Relaxed structures: Cr(110) on MgF2(101) (rutile structure)

The metal film is strained to fit the substrate, and the learned potential PET-MAD placed it. DFT then relaxed the substrate's upper half and the film's two nearest planes, with the rest of the film rigid.

The substrate's slab alone (64 F and 32 Mg atoms), relaxed in r2SCAN+rVV10:
96
Lattice="-5.5163 4.6043 0 -11.0326 -9.2085 0 0 0 27.9939" pbc="T T F"
F -10.035 -5.987 5.502
F -12.792 -5.523 5.5
F -7.276 -5.523 5.5
F -10.035 -1.383 5.502
F -4.519 -1.383 5.502
F -7.276 -0.919 5.5
F -1.76 -0.919 5.5
F -4.519 3.222 5.502
Mg -11.571 -6.774 6.284
Mg -14.328 -4.739 6.286
Mg -8.812 -4.739 6.286
Mg -11.571 -2.17 6.284
Mg -6.055 -2.17 6.284
Mg -8.812 -0.135 6.286
Mg -3.295 -0.135 6.286
Mg -6.055 2.434 6.284
F -10.453 -8.308 6.948
F -10.452 -3.704 6.948
F -4.936 -3.704 6.948
F -13.21 -3.202 6.948
F -7.694 -3.202 6.948
F -4.936 0.9 6.948
F -7.694 1.402 6.948
F -2.177 1.402 6.948
F -11.699 -6 8.078
F -14.456 -5.511 8.079
F -8.939 -5.511 8.079
F -11.699 -1.396 8.078
F -6.182 -1.396 8.078
F -8.939 -0.907 8.079
F -3.423 -0.907 8.079
F -6.182 3.208 8.078
Mg -13.298 -6.935 8.786
Mg -16.056 -4.577 8.784
Mg -10.54 -4.577 8.784
Mg -13.298 -2.331 8.786
Mg -7.782 -2.331 8.786
Mg -10.54 0.027 8.784
Mg -5.024 0.027 8.784
Mg -7.782 2.274 8.786
F -9.373 -7.815 9.56
F -12.131 -3.696 9.56
F -6.615 -3.696 9.56
F -9.373 -3.211 9.56
F -3.857 -3.211 9.56
F -6.615 0.908 9.56
F -1.098 0.908 9.56
F -3.857 1.394 9.56
F -13.373 -5.998 10.561
F -7.857 -5.998 10.561
F -10.615 -5.513 10.561
F -7.857 -1.394 10.561
F -2.34 -1.394 10.561
F -10.615 -0.908 10.561
F -5.098 -0.908 10.561
F -5.098 3.696 10.561
Mg -9.449 -6.878 11.335
Mg -12.206 -4.632 11.334
Mg -6.69 -4.632 11.334
Mg -9.449 -2.274 11.335
Mg -3.933 -2.274 11.335
Mg -6.69 -0.027 11.334
Mg -1.173 -0.027 11.334
Mg -3.933 2.33 11.335
F -11.05 -7.812 12.043
F -13.808 -3.698 12.042
F -8.292 -3.698 12.042
F -11.05 -3.207 12.043
F -5.534 -3.207 12.043
F -8.292 0.906 12.042
F -2.776 0.906 12.042
F -5.534 1.397 12.043
F -9.534 -6.009 13.174
F -12.291 -5.499 13.174
F -6.775 -5.498 13.174
F -9.534 -1.405 13.174
F -4.018 -1.405 13.174
F -6.775 -0.894 13.174
F -1.258 -0.894 13.174
F -4.018 3.2 13.174
Mg -11.174 -7.038 13.835
Mg -13.933 -4.47 13.835
Mg -8.417 -4.47 13.835
Mg -11.174 -2.434 13.835
Mg -5.658 -2.434 13.835
Mg -8.417 0.135 13.835
Mg -2.9 0.135 13.835
Mg -5.658 2.171 13.835
F -9.957 -8.294 14.618
F -9.957 -3.69 14.618
F -4.44 -3.69 14.618
F -12.716 -3.212 14.618
F -7.2 -3.212 14.618
F -4.441 0.914 14.618
F -7.2 1.392 14.618
F -1.684 1.392 14.618

The strained film alone (64 Cr atoms), relaxed in r2SCAN+rVV10:
64
Lattice="-5.5163 4.6043 0 -11.0326 -9.2085 0 0 0 27.9939" pbc="T T F"
Cr -10.972 -8.472 16.938
Cr -9.248 -6.458 16.938
Cr -11.661 -5.595 16.938
Cr -14.075 -4.732 16.938
Cr -7.524 -4.444 16.938
Cr -9.937 -3.58 16.938
Cr -12.351 -2.717 16.938
Cr -5.8 -2.429 16.938
Cr -8.213 -1.566 16.938
Cr -1.663 -1.278 16.938
Cr -10.627 -0.703 16.938
Cr -4.076 -0.415 16.938
Cr -6.49 0.448 16.938
Cr -8.903 1.312 16.938
Cr -2.352 1.599 16.938
Cr -4.766 2.463 16.938
Cr -11.317 -7.034 19.006
Cr -13.73 -6.17 19.006
Cr -7.18 -5.882 19.006
Cr -9.593 -5.019 19.006
Cr -12.006 -4.156 19.006
Cr -5.456 -3.868 19.006
Cr -14.42 -3.293 19.006
Cr -7.869 -3.005 19.006
Cr -10.283 -2.142 19.006
Cr -3.732 -1.854 19.006
Cr -6.145 -0.99 19.006
Cr -8.559 -0.127 19.006
Cr -2.008 0.161 19.006
Cr -4.421 1.024 19.006
Cr -6.835 1.887 19.006
Cr -5.111 3.902 19.006
Cr -10.972 -8.472 21.081
Cr -9.248 -6.458 21.081
Cr -11.662 -5.595 21.081
Cr -14.075 -4.731 21.081
Cr -7.524 -4.444 21.081
Cr -9.938 -3.58 21.081
Cr -12.351 -2.717 21.081
Cr -5.801 -2.429 21.081
Cr -8.214 -1.566 21.081
Cr -1.663 -1.278 21.081
Cr -10.627 -0.703 21.081
Cr -4.077 -0.415 21.081
Cr -6.49 0.448 21.081
Cr -8.903 1.312 21.081
Cr -2.353 1.599 21.081
Cr -4.766 2.463 21.081
Cr -11.317 -7.034 23.163
Cr -13.73 -6.17 23.163
Cr -7.18 -5.882 23.163
Cr -9.593 -5.019 23.163
Cr -12.006 -4.156 23.163
Cr -5.456 -3.868 23.163
Cr -14.42 -3.293 23.163
Cr -7.869 -3.005 23.163
Cr -10.283 -2.142 23.163
Cr -3.732 -1.854 23.163
Cr -6.145 -0.99 23.163
Cr -8.559 -0.127 23.163
Cr -2.008 0.161 23.163
Cr -4.422 1.024 23.163
Cr -6.835 1.887 23.163
Cr -5.111 3.902 23.163
